Na3Ag3Zn2NiO6 (P31m)

This crystal was derived from NaLiZnO2 (P3m1; itself a constructed crystal) by replacing 33.3% of the Zn by Ni in an ordered pattern, then replacing Li by Ag.

The geometry is from r2SCAN (VASP, 520 eV cutoff) under symmetry constraints. Values from PBEsol (VASP) and the machine-learned potential PET-OMat-S follow a separate relaxation.

Computing times, on virtual CPUs of a shared Intel Xeon server
Method | k-points | One run
r2SCAN (VASP) | 7×7×6 | not given
PBEsol (VASP) | 7×7×6 | not given
revTPSS (VASP) | 7×7×6 | not given
MN15-L (VASP) | 7×7×6 | not given
HSE06 (VASP) | 4×4×3 | not given
PET-OMat-S | n/a | under 1 s on 1 CPU
PBEsol+DMFT (w2dynamics) | 8×8×4 | 14 min on 8 CPUs
One run is the wall time to compute the 15-atom cell from scratch, at fixed geometry with those k-points, plus any analysis of its bands, orbitals and charges, which differs between methods. DMFT's k-points and times are for primitive cells, which can have fewer atoms, and one run covers its bands and all the iterations of its loop.

An atom moved by 1.1 Å as the cell relaxed, so its bonds may not be those that it was built with. The cell's proportions changed by 36% as it relaxed. The spins were started parallel, and another order may lie lower.

data_Na3Ag3Zn2NiO6
_symmetry_space_group_name_H-M 'P31m'
_symmetry_Int_Tables_number 157
_cell_length_a 5.502
_cell_length_b 5.502
_cell_length_c 7.577
_cell_angle_alpha 90
_cell_angle_beta 90
_cell_angle_gamma 120
loop_
_atom_site_label
_atom_site_fract_x
_atom_site_fract_y
_atom_site_fract_z
Ag1 0 0.4119 0.6654
O1 0 0.3263 0.2598
O2 0 0 0.5858
O3 0.3333 0.6667 0.8688
Na1 0 0.647 0.0424
Ni1 0 0 0.3517
Zn1 0.3333 0.6667 0.375

Property | Method and value
Formation energy (eV/atom) | r2SCAN gives −0.938, PBEsol gives −0.788
Spin moment per atom (μB) | r2SCAN gives 0.19, PBEsol gives 0.18
Volume per atom (Å³) | r2SCAN gives 13.24, PBEsol gives 13.12, PET-OMat-S gives 13.89
Bulk modulus (GPa) | PET-OMat-S gives 59

It has no band gap in r2SCAN, and the states at the Fermi level are mainly Ni d and O p. LDA+U in the program GPAW has no result, as it didn't converge within the allowed steps. Dynamical mean-field theory (PBEsol+DMFT in w2dynamics; U = 8.9 eV and J = 0.93 eV on Ni d; a static U of 8 eV on O p) describes the paramagnet at 600 K. Such results depend on U and J, and some true Mott insulators stay metals. The paramagnet is a bad metal, in which d electrons of Ni scatter too strongly to form quasiparticles, so it has no mass enhancement. It has unscreened d moments of up to 1.9 μB.

At 0 K, PET-OMat-S finds no imaginary vibration in a supercell of 60 atoms.